Relaxed surfaces of W2SeS3As3Si3 (P-6)

Miller indices refer to the conventional cell with roughly a = 6.4 Å, c = 14.7 Å. A slab's termination, or an adsorbate's site, needn't be the most stable one. Unless it was free, the lattice is the bulk crystal's, which may come from another functional.

A (0001) slab (6 As, 6 S, 2 Se, 6 Si and 4 W atoms), relaxed in r2SCAN+D4 with the first 10 atoms held:
24
Lattice="6.3727 0 0 -3.1864 5.5189 0 0 0 26.0693" pbc="T T F"
S 3.195 0.002 10.63
S 1.591 2.751 10.63
S 4.774 2.766 10.63
Se 0 0 10.776
As 2.122 -0.001 14.204
As -1.06 1.838 14.204
As 2.125 3.682 14.204
Si 4.247 0 15.276
Si 1.063 1.84 15.276
Si -2.124 3.678 15.276
Se 0 0 7.373
S 3.19 0.002 7.515
S 1.593 2.756 7.515
S 4.776 2.761 7.515
W 3.186 1.84 9.072
W -0.004 1.865 9.073
W -1.569 4.59 9.073
W 1.573 4.583 9.073
Si 4.248 0 17.627
Si 1.063 1.84 17.627
Si -2.124 3.678 17.627
As 2.124 0 18.7
As -1.062 1.839 18.7
As 2.124 3.68 18.7

A (0001) slab (6 As, 6 S, 2 Se, 6 Si and 4 W atoms), relaxed in r2SCAN+D4:
24
Lattice="6.3727 0 0 -3.1864 5.5189 0 0 0 27.1463" pbc="T T F"
Si 4.247 0.001 7.717
Si 1.064 1.84 7.717
Si 4.248 3.677 7.717
As -1.061 1.839 8.744
As 2.124 3.681 8.744
As -1.064 5.518 8.744
Se 0 0 11.866
S 3.194 0.002 12.017
S 1.591 2.752 12.017
S 4.775 2.765 12.017
W 3.186 1.84 13.573
W -0.008 1.862 13.573
W -1.57 4.595 13.573
W 1.578 4.581 13.573
S 3.194 0.002 15.129
S 1.591 2.752 15.129
S 4.775 2.765 15.129
Se 0 0 15.281
As -1.061 1.839 18.402
As 2.124 3.681 18.402
As -1.064 5.518 18.402
Si 4.247 0.001 19.429
Si 1.064 1.84 19.429
Si 4.248 3.677 19.429

A (10-12) slab (18 As, 18 S, 6 Se, 18 Si and 12 W atoms), relaxed in r2SCAN+D4 with the first 27 atoms held:
72
Lattice="6.3727 0 0 0 18.4282 0 0 0 28.0726" pbc="T T F"
S 1.591 5.607 11.801
S 4.774 5.616 11.789
As 2.122 1.097 11.864
As 2.126 13.72 12.119
Si 1.062 17.564 12.695
Si 4.249 14.581 12.759
As 5.311 18.425 13.334
W 6.367 6.322 13.443
W 3.186 6.307 13.463
As 5.308 12.619 13.591
S 1.591 8.1 13.666
S 4.774 8.109 13.654
Se 0 3.842 13.916
S 3.195 3.96 14.002
Si 1.061 13.479 14.232
Si 4.249 16.463 14.167
As 2.126 17.32 14.811
As 2.125 11.519 15.061
Si 1.061 15.361 15.64
W 4.761 4.644 15.687
W 1.618 4.65 15.679
Si 4.249 12.376 15.707
S 3.195 6.453 15.867
Se 0 6.569 15.957
S 1.587 2.31 16.209
S 4.777 2.301 16.22
As 5.308 16.219 16.283
S 1.519 8.965 7.393
As 5.143 17.222 7.615
As 1.979 1.288 7.687
S 4.742 10.717 7.822
Si 4.073 0.706 8.499
Si 0.906 17.684 8.531
W 3.082 9.674 9.021
W 6.363 9.626 9.064
S 1.518 11.423 9.221
As 2.121 15.763 9.15
Se 3.197 7.204 9.448
S 6.371 7.293 9.569
Si 4.226 16.716 9.785
Si 0.893 1.095 9.866
As 5.142 2.126 10.057
As 5.318 14.748 10.644
Si 4.232 0.198 11.184
W 4.799 7.976 11.245
W 1.581 7.947 11.275
Si 1.048 15.656 11.283
S 0.005 9.774 11.436
Se 3.194 9.918 11.507
As 5.317 10.37 16.444
Si 4.24 14.273 17.121
Si 1.034 11.263 17.187
As 2.122 15.149 17.758
W 0.002 2.998 17.874
W 3.184 2.96 17.894
S 1.62 4.774 18.085
S 4.752 4.769 18.092
S 0.017 0.622 18.257
As 1.963 9.318 18.271
Se 3.192 0.427 18.496
Si 4.095 10.339 18.454
Si 1.04 13.164 18.594
As 5.308 14.105 19.252
Si 0.888 10.718 19.843
Si 4.092 12.164 19.811
W 1.378 1.32 20.03
W 5.011 1.32 20.023
S 0.008 3.215 20.271
Se 3.194 3.027 20.495
As 5.165 10.127 20.642
As 1.962 12.618 20.749
S 0.004 0.129 21.511

A (10-13) slab (18 As, 18 S, 6 Se, 18 Si and 12 W atoms), relaxed in r2SCAN+D4 with the first 26 atoms held:
72
Lattice="6.3727 0 0 3.1864 22.1786 0 0 0 25.8644" pbc="T T F"
Si 4.249 19.44 11.042
As 5.308 2.284 11.15
As 5.308 17.352 11.466
Si 4.249 0.197 11.574
W 1.618 9.127 11.925
W 4.761 9.119 11.932
S 1.587 6.727 11.978
S 4.777 6.717 11.987
Si 7.434 18.066 12.266
As 2.125 0.913 12.372
S 3.195 10.856 12.469
Se 6.373 10.952 12.579
As 8.498 15.981 12.688
Si 4.249 21.004 12.797
Si 4.249 16.692 13.491
As 8.499 21.715 13.599
Se 3.186 4.565 13.709
W 3.18 7.09 13.739
S 6.381 4.664 13.817
W 6.373 7.072 13.756
As 5.312 14.604 13.915
Si 7.434 19.63 14.021
S 1.587 8.799 14.302
S 4.777 8.788 14.312
Si 7.436 15.32 14.714
As 5.308 20.343 14.822
As 5.709 2.867 7.006
S 6.367 13.709 6.989
Si 4.112 1.104 7.258
Si 1.681 1.747 7.512
As 8.424 21.2 7.693
Se 3.176 15.097 7.807
S 1.629 10.898 8.248
S 4.731 10.898 8.242
W 4.59 13.195 8.415
W 8.139 13.195 8.424
Si 4.056 22.083 8.671
Si 4.329 2.498 9.046
As 5.28 20.068 9.003
As 2.1 3.409 9.206
Si 7.406 20.783 9.801
Se 6.372 8.723 10.022
S 3.19 8.8 10.135
W 3.184 11.218 10.106
W 6.364 11.253 10.051
As 8.491 18.705 10.256
Si 1.042 1.526 10.37
S 4.777 13.002 10.674
S 7.952 12.991 10.684
Si 4.227 18.266 15.268
As 1.981 13.229 15.384
S 1.574 2.492 15.573
W 1.567 4.978 15.601
W 4.806 4.976 15.595
S 4.777 2.517 15.697
Si 4.129 14.119 15.874
S 6.368 6.71 16.146
As 8.478 19.005 16.068
Se 3.192 6.795 16.256
Si 7.482 16.871 16.483
Si 3.733 16.029 17.041
W 3.054 2.94 17.35
As 5.336 17.694 17.318
W 6.488 2.934 17.358
As 5.119 12.694 17.491
Si 7.914 13.564 17.714
S 4.777 4.514 18.021
S 1.579 4.641 18.066
As 8.313 15.81 18.501
S 3.052 1.273 18.725
Se 6.519 1.159 18.808
As 3.269 12.43 18.952

A (10-13) slab (18 As, 18 S, 6 Se, 18 Si and 12 W atoms), relaxed in r2SCAN+D4 with the first 26 atoms held:
72
Lattice="6.3727 0 0 3.1864 22.1786 0 0 0 25.8644" pbc="T T F"
Si 4.249 19.44 11.042
As 5.308 2.284 11.15
As 5.308 17.352 11.466
Si 4.249 0.197 11.574
W 1.618 9.127 11.925
W 4.761 9.119 11.932
S 1.587 6.727 11.978
S 4.777 6.717 11.987
Si 7.434 18.066 12.266
As 2.125 0.913 12.372
S 3.195 10.856 12.469
Se 6.373 10.952 12.579
As 8.498 15.981 12.688
Si 4.249 21.004 12.797
Si 4.249 16.692 13.491
As 8.499 21.715 13.599
Se 3.186 4.565 13.709
W 3.18 7.09 13.739
S 6.381 4.664 13.817
W 6.373 7.072 13.756
As 5.312 14.604 13.915
Si 7.434 19.63 14.021
S 1.587 8.799 14.302
S 4.777 8.788 14.312
Si 7.436 15.32 14.714
As 5.308 20.343 14.822
As 5.7 2.862 6.999
S 6.367 13.739 7.015
Si 4.107 1.098 7.262
Si 1.678 1.742 7.516
Se 3.176 15.089 7.728
As 8.423 21.194 7.695
S 1.626 10.902 8.245
S 4.734 10.902 8.239
W 4.571 13.197 8.415
W 8.157 13.197 8.423
Si 4.053 22.077 8.676
Si 4.324 2.5 9.046
As 5.281 20.063 9.003
As 2.096 3.409 9.209
Si 7.405 20.781 9.803
Se 6.372 8.725 10.022
S 3.19 8.797 10.135
W 3.184 11.214 10.106
W 6.365 11.255 10.051
As 8.49 18.704 10.256
Si 1.041 1.522 10.37
S 4.771 13.004 10.671
S 7.958 12.992 10.682
Si 4.229 18.274 15.254
As 1.973 13.238 15.405
S 1.573 2.49 15.568
W 1.566 4.979 15.599
W 4.806 4.973 15.596
S 4.778 2.51 15.695
Si 4.126 14.111 15.866
S 6.367 6.709 16.146
As 8.482 18.999 16.067
Se 3.193 6.793 16.256
Si 7.448 16.884 16.478
Si 3.83 15.957 17.147
W 3.056 2.939 17.345
As 5.335 17.722 17.318
W 6.486 2.929 17.356
As 5.098 12.736 17.535
Si 7.9 13.583 17.744
S 4.779 4.508 18.025
S 1.578 4.639 18.065
As 8.318 15.856 18.489
S 3.1 1.285 18.711
Se 6.465 1.162 18.797
As 3.222 12.393 18.949

A (11-25) slab (30 As, 30 S, 10 Se, 30 Si and 20 W atoms), relaxed in r2SCAN+D4 with the first 36 atoms held:
120
Lattice="11.0379 0 0 5.5189 21.716 0 0 0 25.6874" pbc="T T F"
As 3.682 9.658 11.609
As 7.357 9.657 11.61
As 11.037 9.66 11.607
S 8.27 14.816 11.703
S 13.804 14.818 11.7
W 7.383 17.045 11.76
W 12.878 17.041 11.764
S 8.285 19.272 11.819
S 13.789 19.269 11.822
Si 3.678 7.371 12.265
Si 7.359 7.37 12.266
Si 11.038 7.372 12.265
As 3.682 1.927 12.642
As 7.357 1.927 12.642
As 11.037 1.93 12.639
Si 1.84 3.435 12.707
Si 5.519 3.437 12.705
Si 9.197 3.436 12.706
Se 11.038 13.546 12.68
S 5.521 13.639 12.793
W 10.1 15.885 12.834
W 4.592 15.854 12.863
S 11.04 18.092 12.912
Se 5.519 18.198 13.013
As 5.518 7.322 13.772
As 9.201 7.32 13.774
As 12.876 7.319 13.775
S 8.285 12.481 13.866
S 13.789 12.478 13.868
W 7.359 14.703 13.929
W 12.902 14.708 13.925
S 8.27 16.931 13.987
S 13.804 16.934 13.985
Si 1.84 5.033 14.431
Si 5.519 5.034 14.43
Si 9.197 5.033 14.431
Se 10.648 0.212 6.548
S 5.184 0.534 7.302
S 8.174 19.552 7.288
S 13.896 19.587 7.384
Si 8.348 10.064 7.488
Si 12.022 10.07 7.499
Si 4.675 10.077 7.693
W 7.107 21.506 7.833
As 7.06 6.471 8.248
As 10.731 6.489 8.245
As 3.361 6.481 8.254
Se 11.03 18.52 8.282
Si 5.178 7.919 8.479
Si 8.847 7.953 8.461
Si 12.525 7.961 8.468
As 10.184 11.235 8.52
S 5.505 18.295 8.461
W 9.8 20.763 8.528
As 6.539 11.248 8.554
As 13.811 11.27 8.585
W 15.749 20.514 8.58
S 8.314 17.157 9.53
S 13.763 17.192 9.531
W 7.34 19.349 9.623
W 12.999 19.473 9.569
S 14.021 21.649 9.702
S 2.587 0.072 9.865
Si 5.529 9.54 10.114
Si 9.23 9.569 10.085
Si 12.909 9.572 10.11
As 1.741 4.245 10.479
As 5.424 4.237 10.474
As 9.105 4.235 10.473
Si 3.566 5.746 10.54
Si 7.248 5.743 10.54
Si 10.917 5.753 10.535
Se 5.518 15.879 10.513
S 11.029 16.029 10.602
W 15.61 18.216 10.681
W 10.11 18.256 10.679
Se 11.063 20.672 10.744
S 5.546 20.422 10.801
Se 5.559 11.195 14.782
Si 3.657 1.133 14.863
Si 7.335 1.138 14.865
Si 11.015 1.132 14.86
S 11.057 11.182 15.005
W 4.579 13.536 14.99
W 10.107 13.457 15.046
S 5.517 15.753 15.081
As 7.337 21.363 15.108
As 11.017 21.367 15.109
As 14.693 21.365 15.11
Se 11.028 15.812 15.195
S 8.21 9.959 15.831
As 3.678 5.039 15.942
As 7.356 5.035 15.942
As 11.035 5.035 15.942
S 2.915 10.085 15.984
W 12.921 12.285 16.111
W 7.382 12.389 16.07
S 13.769 14.541 16.161
S 8.304 14.591 16.159
Si 3.665 2.748 16.575
Si 7.346 2.745 16.584
Si 11.024 2.745 16.575
W 9.905 11.045 17.121
W 4.639 11.185 17.11
S 11.031 13.199 17.303
Se 5.499 13.513 17.351
Si 1.822 0.01 17.495
Si 5.499 0.009 17.497
Si 9.182 0.005 17.498
W 7.128 10.26 17.831
As 1.825 2.365 18.032
As 5.501 2.364 18.036
As 9.188 2.361 18.037
S 13.835 12.13 18.299
Se 10.929 9.489 18.391
S 8.257 12.184 18.39
As 5.505 20.626 18.483
As 9.178 20.627 18.483
As 12.857 20.631 18.484
S 5.231 9.921 19.013

A (11-25) slab (30 As, 30 S, 10 Se, 30 Si and 20 W atoms), relaxed in r2SCAN+D4 with the first 36 atoms held:
120
Lattice="11.0379 0 0 5.5189 21.716 0 0 0 25.6874" pbc="T T F"
As 3.682 9.658 11.609
As 7.357 9.657 11.61
As 11.037 9.66 11.607
S 8.27 14.816 11.703
S 13.804 14.818 11.7
W 7.383 17.045 11.76
W 12.878 17.041 11.764
S 8.285 19.272 11.819
S 13.789 19.269 11.822
Si 3.678 7.371 12.265
Si 7.359 7.37 12.266
Si 11.038 7.372 12.265
As 3.682 1.927 12.642
As 7.357 1.927 12.642
As 11.037 1.93 12.639
Si 1.84 3.435 12.707
Si 5.519 3.437 12.705
Si 9.197 3.436 12.706
Se 11.038 13.546 12.68
S 5.521 13.639 12.793
W 10.1 15.885 12.834
W 4.592 15.854 12.863
S 11.04 18.092 12.912
Se 5.519 18.198 13.013
As 5.518 7.322 13.772
As 9.201 7.32 13.774
As 12.876 7.319 13.775
S 8.285 12.481 13.866
S 13.789 12.478 13.868
W 7.359 14.703 13.929
W 12.902 14.708 13.925
S 8.27 16.931 13.987
S 13.804 16.934 13.985
Si 1.84 5.033 14.431
Si 5.519 5.034 14.43
Si 9.197 5.033 14.431
Se 10.595 0.345 6.632
S 5.173 0.523 7.271
S 8.157 19.545 7.283
S 13.907 19.596 7.388
Si 4.683 10.075 7.541
Si 8.367 10.078 7.603
Si 12.046 10.077 7.563
W 7.091 21.503 7.812
As 3.374 6.485 8.249
As 7.051 6.482 8.249
As 10.734 6.483 8.248
Se 11.031 18.524 8.278
Si 5.174 7.949 8.467
Si 8.853 7.939 8.475
Si 12.533 7.947 8.472
As 13.881 11.259 8.546
S 5.507 18.29 8.458
W 9.794 20.759 8.509
As 6.506 11.263 8.559
As 10.205 11.267 8.553
W 15.776 20.512 8.576
S 8.313 17.16 9.531
S 13.763 17.192 9.53
W 7.335 19.35 9.629
W 13.006 19.477 9.57
S 14.005 21.642 9.693
S 2.579 0.065 9.841
Si 5.545 9.565 10.102
Si 9.217 9.565 10.105
Si 12.903 9.57 10.101
As 1.745 4.243 10.477
As 5.425 4.237 10.473
As 9.104 4.233 10.472
Si 3.57 5.748 10.54
Si 7.248 5.744 10.54
Si 10.919 5.748 10.54
Se 5.518 15.878 10.513
S 11.029 16.031 10.602
W 15.61 18.215 10.681
W 10.11 18.258 10.677
Se 11.056 20.676 10.728
S 5.534 20.428 10.804
Se 5.56 11.194 14.78
Si 3.657 1.135 14.865
Si 7.336 1.14 14.866
Si 11.016 1.135 14.862
S 11.058 11.182 15.003
W 4.58 13.535 14.99
W 10.107 13.456 15.046
S 5.517 15.752 15.081
As 7.337 21.363 15.106
As 11.018 21.367 15.105
As 14.694 21.366 15.107
Se 11.028 15.812 15.195
S 8.212 9.956 15.835
As 3.678 5.041 15.944
As 7.356 5.04 15.943
As 11.036 5.039 15.943
S 2.917 10.082 15.981
W 12.923 12.282 16.111
W 7.383 12.387 16.07
S 13.769 14.539 16.161
S 8.303 14.59 16.159
Si 7.346 2.749 16.583
Si 11.025 2.748 16.576
Si 3.665 2.75 16.577
W 9.912 11.047 17.12
W 4.641 11.182 17.11
S 11.034 13.199 17.302
Se 5.5 13.51 17.351
Si 1.822 0.018 17.494
Si 5.502 0.018 17.493
Si 9.182 0.018 17.494
W 7.128 10.26 17.831
As 1.825 2.37 18.036
As 5.503 2.371 18.038
As 9.187 2.371 18.038
S 13.839 12.124 18.299
Se 10.943 9.496 18.39
S 8.26 12.183 18.39
As 9.181 20.627 18.449
As 12.86 20.627 18.448
As 5.502 20.627 18.451
S 5.231 9.906 19.007
